Relaxed structures: Fm-3m KI(100) on P43212 ZnP2(001)

1 cell of KI(100) on 1 of ZnP2(001), with [01-1] along [100]; the film is strained by +1.6% and +1.6% in the plane and −0.1% along its normal. The learned potential PET-MAD placed the film on the substrate, for up to three pairs of terminations. DFT then relaxed up to 6 Å on each side of the interface, with the rest of the substrate held and the rest of the film rigid, and the same atoms of each slab alone.

The interface (6 I, 6 K, 16 P and 8 Zn atoms), relaxed in r2SCAN+rVV10:
36
Lattice="5.0366 0 0 0 5.0366 0 0 0 50.4" pbc="T T F"
P 3.63 1.012 6.786
Zn 2.032 4.403 7.194
P 2.632 2.392 8.136
P 0.034 0.035 8.181
P 0.971 1.59 9.379
Zn 4.339 3.268 9.526
Zn 1.743 0.681 11.378
P 3.431 4.037 11.532
P 4.995 4.94 12.726
P 2.56 2.422 12.761
P 4.124 1.519 13.955
Zn 0.775 3.2 14.109
Zn 3.2 0.775 15.97
P 1.519 4.124 16.124
P 2.422 2.56 17.318
P 4.94 4.995 17.353
P 4.039 3.425 18.551
Zn 0.684 1.741 18.696
Zn 3.276 4.335 20.559
P 1.589 0.978 20.709
P 0.029 0.056 21.906
P 2.434 2.609 21.951
Zn 4.34 1.93 23.116
P 0.981 3.588 23.206
I 3.981 1.421 25.999
K 1.52 3.991 26.216
K 3.982 1.468 29.569
I 1.461 3.985 29.659
I 3.966 1.47 33.108
K 1.448 3.988 33.108
K 3.966 1.47 36.612
I 1.448 3.988 36.612
I 3.962 1.47 40.105
K 1.46 3.998 40.121
K 3.969 1.472 43.584
I 1.449 3.989 43.622

The strained slab of Fm-3m KI(100) alone (6 I and 6 K atoms), relaxed in r2SCAN+rVV10:
12
Lattice="5.0366 0 0 0 5.0366 0 0 0 30.72" pbc="T T F"
I 3.962 1.493 6.599
K 1.447 4.011 6.661
K 3.957 1.479 10.096
I 1.437 3.999 10.121
I 3.958 1.471 13.606
K 1.44 3.989 13.606
K 3.958 1.471 17.11
I 1.44 3.989 17.11
I 3.954 1.471 20.603
K 1.452 3.998 20.619
K 3.961 1.473 24.083
I 1.441 3.99 24.121
